Relaxed structures from a DFT study of interstitial H at the 1/2⟨111⟩ edge dislocation in Mo (Im-3m)

They can include metastable forms and reference structures, such as a clean host or a free molecule. Learned potentials proposed many of the starting structures, and made any amorphous part.

The defect in the dipole's cell (HMo609), relaxed in PBEsol with the first 425 atoms held:
610
Lattice="39.4671 0 0 0.48 30.9928 -2.5555 0 0 7.6665" pbc="T T T"
Mo 0.737 15.525 -1.279
Mo 19.166 15.548 -1.276
Mo 3.352 15.666 -1.283
Mo 16.553 15.688 -1.271
Mo 5.978 15.79 -1.285
Mo 13.926 15.808 -1.269
Mo 8.623 15.868 -1.281
Mo 11.278 15.875 -1.274
Mo 0.596 20.058 -1.292
Mo 19.305 20.083 -1.265
Mo 3.249 20.169 -1.292
Mo 16.651 20.191 -1.264
Mo 5.921 20.255 -1.288
Mo 8.605 20.305 -1.281
Mo 11.294 20.31 -1.274
Mo 13.979 20.27 -1.267
Mo 3.116 24.606 -1.279
Mo 16.776 24.633 -1.279
Mo 5.853 24.684 -1.278
Mo 8.585 24.732 -1.278
Mo 11.314 24.739 -1.277
Mo 14.043 24.704 -1.277
Mo 39.632 28.833 -1.274
Mo 19.711 28.874 -1.284
Mo 2.982 28.958 -1.275
Mo 16.897 29.002 -1.282
Mo 5.782 29.067 -1.276
Mo 8.563 29.141 -1.276
Mo 14.105 29.103 -1.283
Mo 11.332 29.156 -1.281
Mo 7.921 9.15 -0.061
Mo 0.536 0.027 -0.001
Mo 17.433 0.123 -0.001
Mo 3.369 0.162 -0.002
Mo 6.193 0.287 -0.003
Mo 14.602 0.259 -0.001
Mo 8.998 0.365 -0.001
Mo 11.792 0.355 -0.001
Mo 26 4.092 0.002
Mo 28.751 4.053 -0.001
Mo 31.499 4.063 -0.003
Mo 34.255 4.121 -0.004
Mo 23.237 4.174 0.003
Mo 37.024 4.211 -0.005
Mo 0.342 4.321 -0.009
Mo 20.457 4.281 0.006
Mo 3.151 4.448 -0.015
Mo 17.654 4.41 0.012
Mo 6.005 4.602 -0.018
Mo 14.806 4.567 0.015
Mo 11.882 4.737 0
Mo 8.942 4.756 -0.001
Mo 26.061 8.509 -0.007
Mo 28.769 8.474 -0.003
Mo 31.477 8.481 0.001
Mo 34.185 8.527 0.005
Mo 23.36 8.578 -0.009
Mo 36.887 8.604 0.007
Mo 20.668 8.673 -0.008
Mo 39.581 8.703 0.005
Mo 2.783 8.817 0
Mo 17.996 8.785 -0.003
Mo 15.368 8.926 0.015
Mo 5.402 8.957 -0.021
Mo 10.372 9.237 0.008
Mo 26.12 12.958 -0.013
Mo 34.122 12.977 0.009
Mo 23.472 13.054 -0.015
Mo 36.768 13.08 0.011
Mo 20.845 13.179 -0.012
Mo 39.395 13.207 0.009
Mo 2.541 13.349 0.006
Mo 18.233 13.32 -0.008
Mo 5.145 13.5 0.004
Mo 15.631 13.474 -0.004
Mo 7.76 13.626 0.002
Mo 13.021 13.609 -0.001
Mo 10.391 13.67 0
Mo 39.271 17.75 -0.011
Mo 2.426 17.883 -0.013
Mo 18.353 17.864 0.012
Mo 5.066 17.995 -0.012
Mo 15.719 17.981 0.014
Mo 7.724 18.072 -0.007
Mo 10.396 18.096 0.002
Mo 13.065 18.064 0.01
Mo 2.286 22.367 -0.008
Mo 15.813 22.448 0.007
Mo 18.508 22.36 0.006
Mo 4.986 22.452 -0.007
Mo 7.693 22.509 -0.004
Mo 10.401 22.529 0.001
Mo 13.109 22.507 0.004
Mo 2.124 26.756 0.004
Mo 18.688 26.756 -0.007
Mo 4.898 26.854 0.002
Mo 7.657 26.924 0.001
Mo 10.407 26.95 0
Mo 13.156 26.926 -0.003
Mo 15.914 26.857 -0.004
Mo 21.696 30.924 -0.001
Mo 38.594 30.931 -0.001
Mo 12.836 9.119 0.058
Mo 4.847 6.682 1.25
Mo 7.726 6.818 1.226
Mo 22.242 2.038 1.281
Mo 36.157 2.006 1.274
Mo 38.969 2.127 1.272
Mo 19.421 2.17 1.283
Mo 2.33 2.26 1.269
Mo 16.58 2.319 1.285
Mo 5.179 2.408 1.269
Mo 8.033 2.543 1.271
Mo 13.721 2.477 1.281
Mo 10.875 2.571 1.279
Mo 25.12 6.316 1.276
Mo 27.85 6.268 1.276
Mo 30.578 6.262 1.276
Mo 33.309 6.298 1.277
Mo 22.385 6.396 1.278
Mo 36.044 6.367 1.277
Mo 19.643 6.496 1.283
Mo 38.785 6.46 1.275
Mo 2.066 6.567 1.267
Mo 16.886 6.612 1.296
Mo 14.068 6.742 1.31
Mo 11.056 6.852 1.3
Mo 27.882 10.699 1.27
Mo 30.571 10.69 1.277
Mo 33.258 10.725 1.284
Mo 22.534 10.842 1.262
Mo 25.2 10.752 1.264
Mo 35.934 10.801 1.29
Mo 38.594 10.906 1.29
Mo 1.764 11.03 1.288
Mo 19.887 10.957 1.265
Mo 17.268 11.093 1.27
Mo 4.369 11.178 1.281
Mo 14.681 11.264 1.281
Mo 6.945 11.353 1.271
Mo 12.107 11.42 1.286
Mo 9.524 11.462 1.274
Mo 38.463 15.43 1.279
Mo 20.036 15.499 1.276
Mo 1.608 15.573 1.275
Mo 17.425 15.642 1.284
Mo 4.225 15.71 1.271
Mo 6.857 15.822 1.271
Mo 14.804 15.772 1.287
Mo 9.509 15.879 1.276
Mo 12.163 15.86 1.284
Mo 1.477 20.097 1.264
Mo 4.138 20.201 1.263
Mo 14.872 20.248 1.29
Mo 17.538 20.157 1.291
Mo 6.814 20.276 1.27
Mo 9.502 20.311 1.276
Mo 12.19 20.302 1.284
Mo 1.288 24.542 1.279
Mo 4.029 24.635 1.277
Mo 17.689 24.604 1.276
Mo 6.765 24.704 1.276
Mo 9.495 24.739 1.278
Mo 12.223 24.732 1.278
Mo 14.953 24.684 1.278
Mo 1.106 28.876 1.282
Mo 3.917 28.997 1.28
Mo 17.833 28.961 1.272
Mo 6.712 29.097 1.28
Mo 12.255 29.145 1.275
Mo 15.033 29.074 1.272
Mo 9.486 29.154 1.278
Mo 37.95 4.246 2.55
Mo 1.275 4.361 2.545
Mo 4.096 4.495 2.539
Mo 6.971 4.659 2.537
Mo 26.964 8.493 2.55
Mo 21.564 8.639 2.547
Mo 24.26 8.552 2.547
Mo 6.254 9.014 2.521
Mo 8.748 9.203 2.507
Mo 24.353 13.019 2.54
Mo 21.718 13.135 2.542
Mo 19.102 13.271 2.546
Mo 0.676 17.796 2.544
Mo 3.303 17.923 2.542
Mo 5.95 18.025 2.544
Mo 3.185 22.398 2.547
Mo 5.887 22.475 2.549
Mo 1.48 0.072 2.554
Mo 18.378 0.075 2.554
Mo 4.312 0.206 2.554
Mo 15.544 0.216 2.554
Mo 7.13 0.321 2.553
Mo 12.727 0.331 2.556
Mo 9.93 0.373 2.554
Mo 24.16 4.143 2.558
Mo 26.917 4.074 2.557
Mo 29.666 4.051 2.554
Mo 32.417 4.078 2.552
Mo 35.176 4.148 2.552
Mo 21.386 4.243 2.561
Mo 18.592 4.365 2.566
Mo 15.761 4.51 2.57
Mo 12.871 4.684 2.567
Mo 9.923 4.78 2.555
Mo 29.671 8.472 2.554
Mo 32.38 8.492 2.558
Mo 35.087 8.55 2.561
Mo 37.787 8.635 2.562
Mo 1.008 8.739 2.56
Mo 18.882 8.746 2.551
Mo 3.665 8.86 2.552
Mo 16.235 8.876 2.562
Mo 13.665 9.045 2.599
Mo 11.18 9.222 2.593
Mo 32.348 12.93 2.561
Mo 35.006 13.008 2.566
Mo 37.646 13.12 2.566
Mo 0.801 13.253 2.564
Mo 3.409 13.399 2.561
Mo 16.498 13.422 2.551
Mo 6.015 13.547 2.559
Mo 13.892 13.569 2.553
Mo 8.635 13.652 2.557
Mo 11.269 13.661 2.556
Mo 19.227 17.82 2.566
Mo 16.6 17.945 2.569
Mo 13.952 18.041 2.567
Mo 8.614 18.086 2.55
Mo 11.287 18.092 2.56
Mo 16.712 22.421 2.562
Mo 8.596 22.52 2.553
Mo 11.304 22.526 2.557
Mo 14.012 22.491 2.56
Mo 3.05 26.791 2.558
Mo 16.837 26.826 2.55
Mo 5.819 26.882 2.557
Mo 8.574 26.938 2.556
Mo 11.323 26.948 2.554
Mo 14.074 26.907 2.552
Mo 39.539 30.976 2.555
Mo 23.177 1.997 3.836
Mo 37.092 2.045 3.829
Mo 20.364 2.124 3.837
Mo 0.443 2.17 3.827
Mo 3.277 2.308 3.824
Mo 17.53 2.267 3.84
Mo 14.674 2.425 3.839
Mo 6.132 2.458 3.825
Mo 8.98 2.568 3.826
Mo 11.822 2.555 3.837
Mo 26.031 6.296 3.831
Mo 28.759 6.262 3.831
Mo 31.488 6.269 3.831
Mo 34.22 6.318 3.832
Mo 23.297 6.366 3.832
Mo 36.957 6.397 3.832
Mo 0.233 6.494 3.828
Mo 20.558 6.461 3.835
Mo 2.987 6.605 3.816
Mo 17.809 6.572 3.845
Mo 5.788 6.724 3.801
Mo 8.73 6.847 3.791
Mo 26.093 10.73 3.821
Mo 28.778 10.691 3.827
Mo 31.467 10.697 3.834
Mo 34.152 10.747 3.842
Mo 23.421 10.809 3.817
Mo 36.823 10.834 3.845
Mo 20.767 10.916 3.819
Mo 39.476 10.945 3.845
Mo 18.138 11.045 3.824
Mo 2.636 11.076 3.842
Mo 5.231 11.236 3.833
Mo 15.54 11.203 3.832
Mo 7.805 11.399 3.826
Mo 12.967 11.376 3.841
Mo 10.387 11.468 3.835
Mo 20.905 15.451 3.829
Mo 39.334 15.478 3.833
Mo 2.48 15.62 3.828
Mo 18.296 15.595 3.837
Mo 15.679 15.732 3.841
Mo 5.101 15.752 3.825
Mo 7.739 15.848 3.828
Mo 13.045 15.837 3.841
Mo 10.394 15.881 3.835
Mo 2.362 20.134 3.819
Mo 18.423 20.121 3.846
Mo 5.028 20.23 3.821
Mo 15.762 20.221 3.846
Mo 7.709 20.293 3.827
Mo 10.398 20.313 3.834
Mo 13.085 20.288 3.841
Mo 2.202 24.575 3.833
Mo 18.602 24.572 3.83
Mo 4.942 24.661 3.832
Mo 7.675 24.72 3.832
Mo 10.405 24.741 3.833
Mo 13.133 24.72 3.833
Mo 15.864 24.66 3.832
Mo 2.045 28.918 3.836
Mo 18.771 28.919 3.827
Mo 4.851 29.034 3.835
Mo 15.964 29.04 3.828
Mo 7.638 29.122 3.835
Mo 13.179 29.128 3.829
Mo 10.409 29.159 3.832
Mo 15.018 6.695 3.86
Mo 12.106 6.833 3.881
Mo 19.324 0.027 5.11
Mo 2.425 0.117 5.11
Mo 5.254 0.248 5.109
Mo 16.488 0.17 5.109
Mo 8.065 0.348 5.109
Mo 13.663 0.298 5.111
Mo 10.86 0.369 5.109
Mo 25.081 4.116 5.113
Mo 27.834 4.061 5.111
Mo 30.582 4.054 5.108
Mo 33.335 4.097 5.107
Mo 22.313 4.207 5.115
Mo 36.099 4.179 5.106
Mo 19.526 4.322 5.119
Mo 38.878 4.283 5.103
Mo 2.211 4.403 5.099
Mo 5.047 4.546 5.093
Mo 16.71 4.458 5.126
Mo 13.843 4.626 5.127
Mo 7.948 4.712 5.099
Mo 10.895 4.772 5.108
Mo 25.16 8.528 5.103
Mo 27.866 8.482 5.106
Mo 30.574 8.474 5.11
Mo 33.283 8.508 5.114
Mo 22.462 8.607 5.102
Mo 35.988 8.576 5.117
Mo 19.774 8.708 5.104
Mo 38.685 8.668 5.117
Mo 1.898 8.776 5.114
Mo 17.114 8.829 5.112
Mo 4.54 8.907 5.101
Mo 14.512 8.981 5.139
Mo 7.095 9.082 5.061
Mo 9.574 9.234 5.087
Mo 25.235 12.986 5.096
Mo 33.236 12.951 5.118
Mo 35.888 13.042 5.121
Mo 22.594 13.093 5.096
Mo 19.972 13.224 5.099
Mo 38.521 13.163 5.121
Mo 1.672 13.3 5.119
Mo 4.277 13.45 5.115
Mo 17.365 13.37 5.104
Mo 14.762 13.523 5.107
Mo 6.886 13.59 5.114
Mo 12.146 13.64 5.111
Mo 9.513 13.667 5.112
Mo 1.55 17.84 5.099
Mo 20.099 17.774 5.12
Mo 17.478 17.906 5.124
Mo 4.184 17.96 5.098
Mo 14.837 18.013 5.123
Mo 6.836 18.051 5.101
Mo 9.504 18.094 5.109
Mo 12.177 18.081 5.118
Mo 1.388 22.334 5.103
Mo 4.085 22.426 5.103
Mo 17.611 22.392 5.118
Mo 6.79 22.494 5.105
Mo 9.499 22.527 5.11
Mo 12.207 22.519 5.113
Mo 14.913 22.471 5.117
Mo 1.196 26.72 5.116
Mo 3.974 26.824 5.113
Mo 17.761 26.792 5.105
Mo 6.739 26.905 5.112
Mo 9.491 26.947 5.111
Mo 12.239 26.94 5.108
Mo 14.993 26.884 5.107
Mo 37.65 30.886 5.111
Mo 20.75 30.972 5.11
Mo 12.011 9.179 5.168
Mo 6.746 6.771 6.35
Mo 35.223 1.969 6.385
Mo 21.304 2.08 6.392
Mo 38.03 2.085 6.383
Mo 1.385 2.214 6.382
Mo 18.477 2.218 6.394
Mo 4.227 2.357 6.38
Mo 15.628 2.372 6.396
Mo 7.084 2.505 6.384
Mo 12.77 2.521 6.391
Mo 9.927 2.575 6.386
Mo 24.209 6.34 6.387
Mo 26.94 6.28 6.386
Mo 29.668 6.26 6.387
Mo 32.398 6.281 6.387
Mo 35.132 6.341 6.387
Mo 21.472 6.427 6.389
Mo 37.871 6.428 6.387
Mo 1.149 6.53 6.381
Mo 18.727 6.533 6.397
Mo 3.913 6.644 6.367
Mo 15.956 6.653 6.412
Mo 13.098 6.794 6.433
Mo 9.837 6.851 6.375
Mo 26.987 10.712 6.378
Mo 29.674 10.688 6.385
Mo 32.363 10.709 6.392
Mo 24.31 10.779 6.374
Mo 35.044 10.772 6.399
Mo 21.649 10.878 6.373
Mo 37.71 10.868 6.401
Mo 0.888 10.987 6.401
Mo 19.011 11 6.377
Mo 3.505 11.125 6.396
Mo 16.403 11.146 6.383
Mo 6.089 11.297 6.385
Mo 13.826 11.325 6.396
Mo 8.665 11.438 6.381
Mo 11.248 11.452 6.396
Mo 21.775 15.403 6.383
Mo 37.592 15.383 6.391
Mo 29.69 19.524 -1.279
Mo 27.109 19.628 -1.288
Mo 32.276 19.589 -1.269
Mo 24.536 19.801 -1.277
Mo 34.848 19.759 -1.279
Mo 37.439 19.926 -1.289
Mo 21.936 19.954 -1.269
Mo 27.904 24.178 -1.316
Mo 25.044 24.31 -1.306
Mo 22.26 24.427 -1.291
Mo 37.086 24.398 -1.263
Mo 19.515 24.537 -1.282
Mo 39.84 24.509 -1.275
Mo 31.091 28.434 -1.275
Mo 28.246 28.451 -1.284
Mo 33.937 28.539 -1.275
Mo 25.392 28.583 -1.287
Mo 22.54 28.734 -1.287
Mo 36.795 28.693 -1.271
Mo 31.363 24.141 -1.241
Mo 34.282 24.275 -1.249
Mo 28.785 12.908 -0.007
Mo 31.458 12.914 0.003
Mo 28.803 17.337 -0.001
Mo 31.439 17.343 -0.002
Mo 26.18 17.434 0.002
Mo 34.061 17.449 -0.004
Mo 23.575 17.579 0.003
Mo 36.666 17.601 -0.007
Mo 20.971 17.728 0.008
Mo 28.902 21.773 -0.032
Mo 26.415 21.963 -0.041
Mo 33.826 21.98 0.036
Mo 23.84 22.126 -0.007
Mo 36.412 22.141 0.002
Mo 21.191 22.252 0.004
Mo 39.066 22.264 -0.006
Mo 30.136 26.223 -0.004
Mo 27.182 26.336 -0.012
Mo 33.094 26.338 0.012
Mo 24.304 26.496 -0.017
Mo 35.974 26.506 0.013
Mo 21.479 26.635 -0.012
Mo 38.798 26.642 0.008
Mo 30.144 30.629 -0.003
Mo 27.345 30.674 -0.003
Mo 32.943 30.679 0
Mo 24.527 30.787 -0.002
Mo 35.761 30.795 -0.001
Mo 31.337 21.784 0.05
Mo 28.969 24.153 1.245
Mo 25.993 24.265 1.245
Mo 30.588 1.847 1.276
Mo 25.04 1.928 1.28
Mo 27.819 1.857 1.279
Mo 33.362 1.904 1.273
Mo 27.909 15.14 1.27
Mo 30.563 15.119 1.277
Mo 25.268 15.228 1.267
Mo 33.215 15.177 1.284
Mo 35.848 15.29 1.284
Mo 22.647 15.358 1.271
Mo 30.553 19.529 1.281
Mo 27.971 19.586 1.265
Mo 33.133 19.642 1.283
Mo 25.397 19.741 1.275
Mo 35.708 19.82 1.272
Mo 22.807 19.907 1.285
Mo 20.186 20.042 1.289
Mo 38.311 19.972 1.265
Mo 32.338 24.179 1.328
Mo 35.222 24.319 1.302
Mo 23.183 24.388 1.259
Mo 38.006 24.436 1.287
Mo 20.428 24.502 1.272
Mo 29.195 28.434 1.272
Mo 26.345 28.534 1.271
Mo 32.039 28.458 1.28
Mo 34.891 28.591 1.283
Mo 23.489 28.685 1.269
Mo 37.743 28.742 1.283
Mo 20.651 28.83 1.27
Mo 27.006 12.936 2.544
Mo 34.93 17.498 2.55
Mo 37.533 17.652 2.547
Mo 29.724 21.756 2.544
Mo 27.249 21.891 2.502
Mo 24.71 22.077 2.541
Mo 0.492 22.3 2.548
Mo 31.12 26.247 2.541
Mo 28.17 26.276 2.547
Mo 25.257 26.443 2.539
Mo 22.415 26.591 2.541
Mo 19.615 26.718 2.547
Mo 29.676 12.904 2.552
Mo 29.682 17.328 2.554
Mo 27.052 17.391 2.555
Mo 32.316 17.367 2.552
Mo 24.443 17.529 2.558
Mo 21.84 17.68 2.562
Mo 32.165 21.844 2.619
Mo 34.678 22.042 2.575
Mo 22.078 22.213 2.557
Mo 37.292 22.186 2.553
Mo 19.405 22.325 2.561
Mo 34.061 26.395 2.571
Mo 36.92 26.554 2.568
Mo 39.732 26.682 2.562
Mo 28.28 30.649 2.553
Mo 31.075 30.636 2.553
Mo 25.469 30.746 2.554
Mo 33.88 30.713 2.556
Mo 36.705 30.84 2.555
Mo 22.639 30.878 2.554
Mo 28.742 1.846 3.833
Mo 25.969 1.899 3.835
Mo 31.511 1.86 3.83
Mo 34.291 1.934 3.829
Mo 28.793 15.124 3.828
Mo 31.449 15.13 3.835
Mo 26.145 15.193 3.823
Mo 34.096 15.209 3.84
Mo 23.519 15.312 3.825
Mo 36.721 15.336 3.838
Mo 28.829 19.543 3.823
Mo 31.416 19.551 3.837
Mo 26.254 19.682 3.826
Mo 33.992 19.695 3.836
Mo 23.673 19.856 3.838
Mo 36.572 19.875 3.825
Mo 21.062 19.999 3.843
Mo 39.186 20.016 3.82
Mo 26.945 24.212 3.786
Mo 30.133 24.159 3.78
Mo 24.109 24.348 3.81
Mo 21.343 24.465 3.824
Mo 38.925 24.473 3.838
Mo 30.14 28.429 3.831
Mo 27.298 28.486 3.827
Mo 32.986 28.495 3.836
Mo 24.439 28.634 3.824
Mo 35.845 28.643 3.839
Mo 21.594 28.783 3.825
Mo 38.688 28.788 3.839
Mo 33.319 24.223 3.874
Mo 36.158 24.359 3.853
Mo 27.894 12.92 5.101
Mo 30.567 12.905 5.111
Mo 30.561 17.329 5.109
Mo 27.926 17.36 5.111
Mo 33.19 17.404 5.108
Mo 25.311 17.48 5.113
Mo 35.799 17.549 5.105
Mo 22.708 17.63 5.116
Mo 38.402 17.702 5.102
Mo 30.53 21.725 5.132
Mo 28.07 21.818 5.052
Mo 25.567 22.023 5.085
Mo 35.541 22.092 5.121
Mo 22.96 22.172 5.109
Mo 38.177 22.227 5.106
Mo 20.299 22.289 5.116
Mo 29.165 26.252 5.107
Mo 32.109 26.279 5.109
Mo 26.216 26.387 5.09
Mo 23.356 26.545 5.095
Mo 35.022 26.453 5.125
Mo 37.862 26.599 5.121
Mo 20.545 26.677 5.101
Mo 29.213 30.634 5.11
Mo 26.408 30.706 5.108
Mo 32.007 30.652 5.11
Mo 23.583 30.832 5.109
Mo 34.82 30.753 5.111
Mo 32.999 21.903 5.164
H 29.678 23.453 5.556
Mo 29.665 1.843 6.387
Mo 26.895 1.874 6.391
Mo 32.436 1.879 6.385
Mo 24.109 1.962 6.391
Mo 29.678 15.117 6.386
Mo 27.025 15.163 6.379
Mo 32.333 15.15 6.393
Mo 34.973 15.247 6.395
Mo 24.392 15.268 6.379
